Relaxed structures from a DFT study of interstitial H near the interface of amorphous Al2O3 on amorphous InGa3Zn2O8

They can include metastable forms and reference structures, such as a clean host or a free molecule. Learned potentials proposed many of the starting structures, and made any amorphous part.

A periodic cell (Al52Ga30HIn10O158Zn20, charge +1), relaxed in HSE06:
271
Lattice="11 0 0 0 11 0 0 0 25.3497" pbc="T T T"
Ga 8.373 3.857 0.223
O 7.89 9.348 0.226
O 0.307 9.911 0.314
In 2.501 3.927 0.367
Zn 3.618 0.974 0.55
Zn 7.531 0.282 0.684
H 3.575 9.579 0.804
O 5.883 7.136 0.939
Ga 5.593 5.203 0.958
Ga 3.183 7.189 1.038
Ga 9.591 9.071 0.959
O 3.72 5.446 1.104
O 5.762 3.139 1.196
O 8.885 5.431 1.172
In 10.875 6.136 1.198
O 1.394 7.597 1.154
O 3.356 10.197 1.521
O 8.989 2.805 1.617
O 2.913 2.369 1.675
Zn 10.935 2.868 1.681
O 0.301 0.966 1.761
Zn 1.401 10.28 1.963
O 8.952 10.534 2.14
O 6.269 0.32 2.171
O 0.731 4.483 2.343
O 9.845 7.764 2.347
Ga 6.045 2.06 2.619
O 3.894 7.906 2.646
O 5.962 5.419 2.813
Zn 8.308 6.403 2.828
Ga 5.615 7.245 3.087
Ga 10.168 0.391 3.216
Zn 8.689 3.636 3.296
O 7.254 7.97 3.281
Ga 3.849 9.772 3.385
Ga 2.819 2.026 3.458
In 7.275 9.992 3.478
O 0.31 9.867 3.599
O 2.666 0.224 3.712
O 4.633 2.45 3.877
O 7.253 2.427 3.95
O 1.017 6.749 3.924
Ga 10.751 8.073 3.937
Zn 4.777 4.525 3.96
Ga 1.254 4.826 4.075
O 9.969 1.9 4.287
O 8.699 5.201 4.326
Zn 2.868 7.117 4.391
O 5.382 9.838 4.357
O 1.746 2.899 4.596
O 3.087 5.148 4.656
O 8.666 10.702 4.906
O 4.987 7.219 4.994
O 2.959 8.967 4.975
Zn 1.581 10.331 5.082
Ga 8.283 1.53 5.242
Ga 5.476 2.419 5.588
O 5.892 4.225 5.647
O 10.069 8.039 5.62
O 0.532 4.702 5.811
Zn 10.678 2.938 5.901
Ga 4.639 8.874 5.92
O 6.646 1.13 6.14
In 7.803 4.97 6.225
Zn 4.824 5.921 6.373
O 8.741 2.856 6.522
In 2.443 3.869 6.521
Zn 10.76 6.35 6.582
O 4.017 2.414 6.732
In 9.103 9.559 6.681
O 0.629 10.328 6.695
O 4.538 10.459 6.955
O 7.076 9.16 7.159
Ga 6.307 10.801 7.437
O 0.95 2.508 7.465
O 9.205 5.723 7.461
O 1.351 7.084 7.453
O 6.32 6.039 7.599
O 3.659 5.107 7.703
O 4.247 8.051 7.712
Zn 1.49 0.643 7.781
Ga 0.87 8.773 7.776
O 8.819 0.237 8.081
Ga 4.426 1.926 8.453
In 8.027 2.221 8.499
O 10.122 8.863 8.455
Ga 3.859 9.784 8.616
O 6.113 1.19 8.71
Zn 2.89 6.717 8.686
In 6.191 7.823 8.751
O 3.145 0.725 8.882
Ga 5.426 4.846 8.895
O 2.06 9.488 8.933
O 7.109 4.018 9.014
Ga 0.363 2.763 9.243
Zn 8.784 5.142 9.232
O 9.633 3.223 9.533
O 5.511 9.731 9.541
O 4.474 3.316 9.636
O 0.261 0.878 9.684
O 1.614 3.976 9.839
Ga 9.597 10.943 9.777
O 4.863 6.318 9.928
O 7.791 7.313 9.947
Ga 9.508 7.923 9.91
Zn 1.937 0.05 10.371
O 10.081 6.252 10.351
Zn 6.288 0.257 10.569
O 8.22 1.015 10.557
O 2.144 6.926 10.636
Ga 3.084 3.363 10.832
O 9.799 9.484 10.981
In 0.752 5.435 11.171
O 2.997 9.816 11.358
O 2.442 1.774 11.53
In 9.138 2.591 11.677
Zn 7.842 6.321 11.74
Ga 4.438 6.377 11.739
Ga 2.215 8.294 11.911
O 10.979 3.548 11.983
O 3.575 4.678 12.037
O 5.331 1.031 12.07
O 8.219 4.464 12.154
O 6.077 6.926 12.389
Zn 3.693 0.163 12.553
O 10.313 1.108 12.84
Ga 1.095 1.57 12.836
Ga 9.863 9.101 12.842
O 8.501 7.854 12.949
O 3.507 7.464 12.981
O 0.64 8.324 12.993
O 0.629 5.648 13.283
Ga 6.199 1.871 13.419
O 1.988 0.093 13.533
Ga 6.744 8.245 13.538
O 8.042 2.117 13.619
O 6.007 3.678 13.686
Al 0.063 4.059 13.699
Al 7.835 4.097 13.841
Zn 4.136 4.163 13.779
O 6.573 10.039 13.784
O 1.301 2.872 14.085
Al 0.719 7.056 14.279
O 9.732 10.029 14.427
Ga 9.463 0.95 14.589
O 9.559 4.035 14.611
O 7.521 5.611 14.804
Al 3.759 7.496 14.819
O 4.233 5.713 15.037
O 5.536 1.366 15.12
O 5.794 7.618 15.093
O 3.389 9.299 15.086
Al 2.034 10.483 15.159
O 2.112 6.785 15.264
O 10.35 7.284 15.328
Al 6.501 10.848 15.317
O 3.325 3.439 15.509
Al 5.905 5.797 15.637
Al 8.792 6.498 15.751
O 8.093 0.38 15.91
O 10.567 1.909 15.898
Al 1.482 2.522 15.858
Al 2.586 5.134 15.902
Al 9.982 8.999 15.931
O 0.708 9.659 16.042
O 2.324 0.967 16.052
O 0.892 4.285 16.142
O 8.303 8.226 16.093
Al 4.829 2.707 16.17
Al 9.886 3.574 16.408
O 5.868 4.131 16.489
O 5.775 9.814 16.519
Al 6.628 8.224 16.734
Al 4.109 9.365 16.719
O 9.054 5.187 16.948
O 8.171 2.878 16.966
O 4.119 7.66 17.021
O 6.754 6.386 17.18
Al 7.388 4.422 17.371
Al 8.069 1.216 17.477
O 2.719 5.327 17.642
O 2.962 10.2 17.64
O 4.397 1.949 17.661
O 1.633 2.529 17.818
Al 1.204 9.62 17.772
Al 2.771 1.026 17.919
O 10.281 9.111 18.116
O 10.396 3.463 18.233
Al 1.261 4.351 18.233
Al 2.967 6.997 18.174
O 1.497 7.964 18.249
O 6.636 0.632 18.336
O 9.456 0.806 18.498
O 6.93 8.553 18.459
O 0.99 0.191 18.609
Al 0.023 1.802 18.566
O 0.21 5.742 18.598
Al 7.342 6.851 18.931
Al 9.56 5.069 18.962
Al 10.849 7.443 18.966
O 7.586 4.8 19.093
O 9.085 6.876 19.099
Al 5.229 1.572 19.205
Al 9.547 10.233 19.349
Al 6.479 10.084 19.365
O 3.508 0.934 19.668
O 4.85 9.36 19.713
O 3.554 6.834 19.814
O 1.97 4.256 20.039
O 6.025 2.948 20.128
O 6.066 6.478 20.119
O 8.044 10.042 20.236
O 0.565 1.869 20.279
Al 1.08 0.124 20.486
Al 6.235 4.731 20.522
O 5.825 0.495 20.631
O 2.227 9.733 20.636
O 9.858 4.712 20.69
O 0.288 7.497 20.691
Al 4.997 7.843 20.695
Al 3.89 10.494 20.685
Al 3.015 5.495 20.806
O 10.533 10.298 20.776
Al 1.407 3.043 21.207
O 4.454 4.647 21.434
Al 6.65 1.866 21.461
Al 0.136 5.821 21.528
Al 1.833 8.125 21.559
O 6.303 8.579 21.745
O 1.886 6.231 21.938
Al 7.693 9.55 21.903
O 8.326 2.346 21.971
O 7.254 4.893 22.046
O 3.683 8.144 21.971
Al 8.943 4.226 22.148
O 2.778 2.425 22.221
O 1.093 0.358 22.292
O 0.516 3.964 22.381
O 4.023 10.913 22.505
Al 4.206 3.38 22.648
Al 10.717 10.133 22.581
O 9.191 9.035 22.708
O 5.717 2.484 22.838
O 9.894 6.021 22.789
O 7.209 0.066 22.879
Al 2.57 0.808 23.019
O 0.908 8.797 23.077
Al 8.514 1.334 23.44
Al 6.64 5.756 23.472
Al 9.329 7.463 23.541
Al 5.495 10.765 23.527
Al 4.298 7.936 23.573
O 5.087 6.416 23.687
O 10.02 0.457 23.863
O 9.312 3.774 23.933
Al 0.071 3.961 24.038
O 7.671 7.082 24.037
O 5.46 9.145 24.275
O 4.077 3.437 24.414
O 2.14 0.601 24.689
Al 5.805 2.612 24.738
O 6.688 4.52 24.821
O 2.993 8.155 24.778
Al 1.083 8.411 24.839
O 5.22 0.873 24.875
O 7.61 1.907 24.862
O 0.953 5.142 24.988
O 10.299 7.728 25.003
O 0.511 2.594 25.077
Al 6.699 8.145 25.102
Al 0.393 0.767 25.152

A periodic cell (Al52Ga30HIn10O158Zn20, net moment 1 μB), relaxed in HSE06:
271
Lattice="11 0 0 0 11 0 0 0 25.3497" pbc="T T T"
Ga 8.331 3.886 0.223
O 7.83 9.367 0.204
O 0.173 9.876 0.222
In 2.487 3.825 0.333
Zn 3.516 0.681 0.628
Zn 7.527 0.287 0.79
O 5.808 7.163 0.759
Ga 5.512 5.135 0.856
O 3.663 5.42 0.978
Ga 3.08 7.19 0.953
Ga 9.514 9.043 0.957
O 1.299 7.633 1.138
O 5.744 3.141 1.157
O 8.83 5.452 1.197
In 10.825 6.122 1.203
O 8.972 2.828 1.595
O 3.095 10.067 1.578
O 0.251 0.906 1.729
O 2.903 2.292 1.668
Zn 10.94 2.821 1.713
Zn 1.26 10.008 1.861
O 8.928 10.466 2.201
O 6.371 0.435 2.346
O 0.616 4.493 2.421
O 9.834 7.773 2.385
Ga 6.118 2.192 2.649
Ga 5.606 7.349 2.635
O 3.791 7.658 2.598
O 5.991 5.491 2.665
Zn 8.267 6.43 2.877
H 5.316 9.507 3.031
Ga 10.17 0.374 3.228
O 7.173 7.989 3.234
Ga 3.827 9.833 3.216
Zn 8.797 3.742 3.263
Ga 2.926 2.083 3.472
O 0.371 9.894 3.636
In 7.242 9.998 3.663
O 4.707 2.657 3.869
Zn 4.86 4.727 3.947
O 3.02 0.362 4.021
O 7.32 2.612 3.971
O 1.04 6.805 3.994
Ga 10.747 8.114 3.975
Ga 1.26 4.858 4.103
O 10.051 1.965 4.226
Zn 2.906 7.14 4.341
O 8.771 5.277 4.355
O 1.842 2.986 4.605
O 3.117 5.237 4.631
O 3.078 8.992 4.855
O 8.763 10.813 4.944
O 4.884 7.232 5.014
Zn 1.705 10.424 5.049
Ga 8.363 1.654 5.202
O 6.053 9.812 5.367
Ga 5.535 2.608 5.581
O 5.94 4.408 5.639
O 10.08 8.122 5.663
Zn 10.758 2.955 5.915
O 0.6 4.741 5.863
Ga 4.558 8.94 6.036
O 6.732 1.363 6.178
In 7.889 5.017 6.271
O 8.844 2.949 6.494
Zn 4.887 6.022 6.472
In 2.496 3.894 6.566
Zn 10.836 6.419 6.611
O 0.829 10.356 6.701
O 4.107 2.482 6.759
In 9.186 9.675 6.763
O 4.392 10.536 7.129
Ga 6.263 10.77 7.059
O 1.453 7.144 7.45
O 1.018 2.505 7.473
O 9.281 5.812 7.489
O 6.398 6.142 7.632
O 3.715 5.139 7.726
O 4.316 8.078 7.746
O 7.326 9.381 7.69
Zn 1.702 0.682 7.75
Ga 0.973 8.829 7.806
O 9.209 0.42 8.032
In 8.059 2.163 8.435
Ga 4.551 1.885 8.454
O 10.237 8.916 8.502
O 6.18 1.05 8.653
Zn 2.965 6.751 8.714
O 7.171 4.009 8.845
Ga 3.922 9.8 8.8
Ga 5.503 4.856 8.894
In 6.282 7.888 8.871
O 3.178 0.837 9.014
O 2.12 9.506 9.023
Zn 8.889 5.135 9.235
Ga 0.397 2.744 9.252
O 9.661 3.229 9.518
O 4.585 3.309 9.634
O 0.314 0.934 9.848
O 1.682 3.947 9.83
Ga 9.69 10.952 9.781
O 4.932 6.31 9.927
Ga 9.598 7.905 9.906
O 5.42 9.587 9.856
O 7.907 7.21 9.978
O 10.266 6.259 10.291
Zn 1.953 0.078 10.428
Zn 6.335 0.201 10.525
O 8.257 0.984 10.525
O 2.31 6.917 10.699
Ga 3.167 3.324 10.8
O 9.815 9.472 10.995
In 0.875 5.408 11.178
O 2.992 9.842 11.421
O 2.521 1.802 11.615
In 9.161 2.571 11.639
Ga 4.378 6.402 11.709
Zn 7.814 6.304 11.762
O 5.37 1.03 12.039
O 0.002 3.538 11.965
O 3.563 4.676 12.017
Ga 2.234 8.321 11.966
O 8.228 4.446 12.132
O 6.044 6.925 12.374
Zn 3.72 0.205 12.567
O 10.316 1.116 12.85
Ga 1.103 1.58 12.833
Ga 9.848 9.082 12.842
O 3.503 7.465 13.03
O 8.482 7.836 12.969
O 0.636 8.311 13.002
O 0.651 5.635 13.281
Ga 6.204 1.864 13.398
O 1.984 0.102 13.543
Ga 6.71 8.237 13.519
O 8.044 2.115 13.608
O 6.004 3.671 13.67
Al 0.052 4.053 13.673
Al 7.835 4.076 13.82
Zn 4.132 4.163 13.755
O 6.551 10.025 13.779
O 1.276 2.874 14.097
Al 0.719 7.042 14.282
O 9.718 10.017 14.423
Ga 9.456 0.941 14.579
O 9.557 4.036 14.596
O 7.51 5.592 14.783
Al 3.75 7.487 14.855
O 4.218 5.696 15.039
O 5.521 1.355 15.101
O 5.785 7.6 15.091
O 3.377 9.296 15.101
Al 2.023 10.476 15.158
O 2.098 6.769 15.287
O 10.341 7.27 15.318
Al 6.48 10.836 15.307
O 3.312 3.424 15.493
Al 5.896 5.775 15.617
Al 8.782 6.483 15.726
O 8.073 0.368 15.894
O 10.551 1.898 15.899
Al 1.46 2.51 15.856
Al 2.576 5.11 15.895
Al 9.97 8.985 15.925
O 0.694 9.647 16.034
O 2.306 0.959 16.055
O 8.293 8.206 16.088
Al 4.811 2.69 16.154
O 0.878 4.273 16.156
Al 9.872 3.566 16.393
O 5.853 4.111 16.471
O 5.762 9.797 16.513
Al 6.618 8.204 16.72
Al 4.096 9.358 16.733
O 8.154 2.864 16.939
O 9.036 5.174 16.928
O 4.09 7.646 17.003
O 6.737 6.361 17.164
Al 7.373 4.407 17.348
Al 8.041 1.205 17.458
O 4.378 1.935 17.649
O 2.705 5.301 17.636
O 2.936 10.191 17.64
O 1.612 2.516 17.815
Al 1.185 9.607 17.764
Al 2.748 1.018 17.913
O 10.254 9.095 18.092
O 10.369 3.449 18.218
Al 1.234 4.337 18.215
Al 2.935 6.975 18.151
O 1.47 7.947 18.23
O 6.611 0.612 18.315
O 6.904 8.523 18.45
O 9.431 0.799 18.471
Al 10.995 1.791 18.545
O 0.955 0.18 18.59
O 0.182 5.727 18.573
Al 9.537 5.046 18.948
Al 7.314 6.822 18.918
Al 10.818 7.424 18.943
O 7.57 4.766 19.072
O 9.057 6.852 19.087
Al 5.207 1.542 19.19
Al 9.524 10.228 19.319
Al 6.443 10.054 19.354
O 3.478 0.921 19.654
O 4.795 9.34 19.65
O 3.527 6.802 19.786
O 1.922 4.243 20.032
O 6.018 2.9 20.121
O 6.026 6.43 20.081
O 8.023 10.057 20.2
O 0.527 1.861 20.26
Al 1.044 0.116 20.465
Al 6.212 4.688 20.496
O 5.788 0.449 20.604
Al 4.965 7.818 20.638
O 2.178 9.719 20.596
O 9.842 4.678 20.672
O 0.257 7.473 20.662
O 10.499 10.288 20.75
Al 3.847 10.463 20.66
Al 2.99 5.469 20.787
Al 1.36 3.031 21.204
O 4.427 4.593 21.388
Al 6.629 1.803 21.456
Al 0.112 5.8 21.507
Al 1.789 8.117 21.527
O 6.302 8.56 21.62
O 1.861 6.217 21.914
O 3.65 8.157 21.903
Al 7.658 9.552 21.858
O 8.294 2.319 21.976
O 7.236 4.858 22.01
Al 8.924 4.194 22.135
O 2.734 2.42 22.214
O 1.056 0.351 22.261
O 0.473 3.946 22.39
O 3.969 10.914 22.472
Al 4.189 3.343 22.621
Al 10.67 10.146 22.559
O 9.144 9.044 22.682
O 7.148 0.056 22.842
O 5.674 2.402 22.828
O 9.86 6.012 22.751
Al 2.522 0.801 23.01
O 0.83 8.782 23.023
Al 8.457 1.306 23.449
Al 6.616 5.744 23.416
Al 9.297 7.46 23.491
Al 4.216 7.875 23.514
Al 5.422 10.765 23.513
O 5.049 6.375 23.551
O 9.979 0.466 23.83
O 9.275 3.775 23.937
O 7.628 7.098 23.953
Al 0.036 3.941 24.053
O 5.392 9.11 24.153
O 4.077 3.413 24.384
O 2.846 7.967 24.626
O 2.073 0.578 24.662
Al 5.738 2.52 24.741
O 6.676 4.538 24.78
Al 1.003 8.369 24.775
O 5.136 0.807 24.909
O 7.548 1.857 24.871
O 0.918 5.103 25.024
O 10.223 7.677 24.983
Al 6.665 8.191 24.977
O 0.49 2.576 25.085
Al 0.346 0.741 25.159

A periodic cell (Al52Ga30HIn10O158Zn20, charge -1), relaxed in HSE06:
271
Lattice="11 0 0 0 11 0 0 0 25.3497" pbc="T T T"
Ga 8.324 3.9 0.227
O 7.835 9.379 0.204
O 0.172 9.882 0.214
In 2.487 3.863 0.374
Zn 3.505 0.697 0.646
Zn 7.554 0.309 0.788
O 5.774 7.173 0.846
Ga 5.525 5.212 0.912
O 3.664 5.447 1.002
Ga 3.134 7.237 0.956
Ga 9.516 9.047 0.958
O 1.324 7.644 1.129
O 5.739 3.167 1.175
O 8.855 5.459 1.185
In 10.857 6.131 1.224
O 3.098 10.053 1.542
O 8.956 2.834 1.596
O 0.262 0.905 1.733
O 2.908 2.309 1.674
Zn 10.923 2.817 1.728
Zn 1.265 9.989 1.861
O 8.944 10.486 2.188
O 6.377 0.44 2.319
O 0.666 4.475 2.394
O 9.849 7.779 2.371
Ga 6.091 2.185 2.648
O 3.771 7.697 2.616
O 5.996 5.479 2.732
Zn 8.261 6.44 2.842
Ga 5.568 7.324 2.939
H 5.309 9.544 3.093
Ga 10.185 0.368 3.236
O 7.22 8.029 3.152
Ga 3.797 9.792 3.2
Zn 8.763 3.735 3.268
Ga 2.894 2.073 3.478
O 0.37 9.879 3.631
In 7.267 10.014 3.633
O 4.691 2.622 3.885
O 2.978 0.345 3.964
O 7.299 2.582 3.981
Zn 4.831 4.695 3.976
O 1 6.77 3.975
Ga 10.745 8.1 3.975
Ga 1.263 4.848 4.101
O 10.043 1.983 4.189
O 8.764 5.285 4.332
Zn 2.893 7.126 4.337
O 1.774 2.923 4.615
O 3.097 5.165 4.667
O 5.007 7.247 4.912
O 3.087 9.004 4.871
O 8.805 10.825 4.935
Zn 1.721 10.389 5.045
Ga 8.384 1.659 5.203
O 6.124 9.863 5.355
Ga 5.557 2.584 5.581
O 5.963 4.375 5.649
O 10.104 8.13 5.675
Zn 10.811 2.93 5.872
O 0.605 4.738 5.865
Ga 4.647 8.88 5.927
O 6.781 1.388 6.238
In 7.906 5.026 6.256
Zn 4.939 6.059 6.391
O 8.889 2.957 6.479
In 2.533 3.916 6.521
Zn 10.857 6.411 6.606
O 0.86 10.367 6.713
O 4.111 2.451 6.751
In 9.201 9.682 6.76
O 4.416 10.514 7.084
Ga 6.278 10.763 7.052
O 1.051 2.499 7.463
O 9.291 5.825 7.486
O 1.464 7.136 7.465
Zn 1.826 0.717 7.63
O 6.43 6.129 7.617
O 3.774 5.142 7.686
O 4.37 8.057 7.683
O 7.352 9.383 7.699
Ga 0.998 8.832 7.801
O 9.226 0.422 8.035
In 8.059 2.158 8.402
Ga 4.566 1.88 8.453
O 10.262 8.925 8.507
O 6.183 1.032 8.668
Zn 3.015 6.747 8.668
Ga 3.961 9.753 8.727
O 7.174 3.992 8.85
Ga 5.502 4.857 8.836
In 6.307 7.867 8.841
O 3.188 0.825 8.992
O 2.175 9.446 9.025
Ga 0.408 2.711 9.228
Zn 8.897 5.117 9.214
O 9.672 3.214 9.504
O 4.589 3.308 9.622
O 1.681 3.929 9.825
O 5.421 9.556 9.841
Ga 9.694 10.948 9.785
O 0.305 0.934 9.909
O 4.931 6.305 9.899
Ga 9.614 7.891 9.889
O 7.921 7.201 9.977
O 10.284 6.249 10.283
Zn 1.956 0.036 10.364
Zn 6.33 0.178 10.515
O 8.255 0.966 10.533
O 2.35 6.902 10.721
Ga 3.174 3.315 10.785
O 9.811 9.456 10.994
In 0.892 5.395 11.165
O 2.968 9.848 11.44
O 2.532 1.8 11.614
In 9.159 2.565 11.615
Zn 7.791 6.293 11.746
Ga 4.341 6.41 11.671
O 5.372 1.017 12.037
O 0 3.528 11.961
O 3.556 4.671 12.008
Ga 2.231 8.32 11.975
O 8.226 4.439 12.133
O 6.019 6.92 12.357
Zn 3.693 0.231 12.548
Ga 1.092 1.586 12.807
Ga 9.832 9.066 12.833
O 10.304 1.123 12.854
O 3.498 7.464 13.041
O 8.467 7.82 12.974
O 0.626 8.303 13.005
O 0.649 5.626 13.275
Ga 6.198 1.858 13.393
Ga 6.69 8.226 13.505
O 1.964 0.115 13.551
O 8.036 2.114 13.616
O 5.996 3.666 13.672
Al 0.043 4.046 13.664
Zn 4.128 4.172 13.745
Al 7.83 4.067 13.817
O 6.549 10.014 13.782
O 1.264 2.867 14.096
Al 0.714 7.03 14.276
O 9.707 10.011 14.412
Ga 9.449 0.942 14.572
O 9.553 4.037 14.598
O 7.502 5.584 14.784
Al 3.74 7.484 14.857
O 4.21 5.692 15.045
O 5.517 1.351 15.102
O 5.779 7.595 15.091
O 3.359 9.294 15.109
Al 2.009 10.479 15.156
O 2.087 6.762 15.29
O 10.334 7.265 15.31
Al 6.475 10.831 15.305
O 3.305 3.42 15.491
Al 5.889 5.771 15.618
Al 8.775 6.478 15.721
O 8.069 0.361 15.896
O 10.542 1.895 15.904
Al 1.45 2.505 15.854
Al 2.57 5.104 15.897
Al 9.96 8.982 15.907
O 0.677 9.653 16.04
O 2.298 0.957 16.063
O 8.29 8.201 16.093
Al 4.804 2.686 16.151
O 0.871 4.268 16.163
Al 9.867 3.565 16.394
O 5.847 4.107 16.475
O 5.752 9.794 16.511
Al 6.611 8.202 16.719
Al 4.084 9.359 16.736
O 8.147 2.861 16.944
O 9.027 5.173 16.928
O 4.083 7.646 17.005
O 6.727 6.36 17.166
Al 7.366 4.404 17.352
Al 8.037 1.2 17.46
O 4.373 1.934 17.65
O 2.699 5.299 17.638
O 2.927 10.189 17.647
O 1.605 2.516 17.82
Al 1.172 9.609 17.771
Al 2.74 1.018 17.919
O 10.252 9.097 18.115
O 10.361 3.45 18.223
Al 1.226 4.338 18.217
Al 2.927 6.974 18.152
O 1.462 7.946 18.227
O 6.606 0.611 18.319
O 9.425 0.798 18.478
O 6.897 8.524 18.45
O 0.949 0.184 18.598
Al 10.989 1.793 18.552
O 0.173 5.729 18.571
Al 7.306 6.821 18.92
Al 10.81 7.427 18.947
Al 9.529 5.048 18.954
O 7.562 4.768 19.075
O 9.049 6.852 19.088
Al 5.201 1.545 19.195
Al 9.517 10.231 19.335
Al 6.438 10.054 19.363
O 3.473 0.923 19.658
O 4.788 9.344 19.653
O 3.517 6.806 19.787
O 1.911 4.249 20.035
O 6.008 2.905 20.127
O 6.015 6.432 20.08
O 8.015 10.057 20.212
O 0.52 1.868 20.267
Al 1.038 0.122 20.477
Al 6.197 4.693 20.511
O 5.779 0.454 20.607
Al 4.957 7.821 20.64
O 2.173 9.725 20.599
O 9.833 4.684 20.678
O 0.25 7.479 20.664
Al 3.845 10.467 20.671
Al 2.977 5.476 20.791
O 10.492 10.299 20.764
Al 1.35 3.04 21.212
O 4.413 4.6 21.39
Al 6.613 1.808 21.472
Al 0.097 5.812 21.521
Al 1.782 8.126 21.535
O 6.295 8.562 21.62
O 1.851 6.227 21.917
O 3.647 8.167 21.902
Al 7.645 9.558 21.875
O 8.281 2.333 21.977
O 7.221 4.876 22.023
Al 8.911 4.217 22.146
O 2.727 2.429 22.214
O 1.056 0.358 22.268
O 0.465 3.962 22.396
O 3.969 10.919 22.483
Al 4.174 3.36 22.637
Al 10.663 10.154 22.575
O 9.825 6.031 22.744
O 9.133 9.048 22.692
O 7.133 0.071 22.844
O 5.663 2.428 22.835
Al 2.521 0.812 23.02
O 0.829 8.791 23.023
Al 6.606 5.757 23.442
Al 8.451 1.325 23.453
O 5.034 6.379 23.543
Al 9.271 7.468 23.517
Al 4.226 7.889 23.514
Al 5.416 10.773 23.542
O 9.969 0.474 23.829
O 9.269 3.786 23.936
O 7.606 7.11 23.998
Al 0.033 3.937 24.065
O 5.399 9.113 24.174
O 4.054 3.426 24.393
O 2.854 7.983 24.616
O 2.069 0.592 24.666
Al 5.721 2.553 24.763
O 6.665 4.557 24.804
Al 1.01 8.372 24.777
O 5.121 0.834 24.914
O 7.538 1.876 24.869
O 0.916 5.109 25.018
O 10.231 7.68 24.982
O 0.465 2.575 25.092
Al 6.641 8.187 25.063
Al 0.345 0.746 25.173
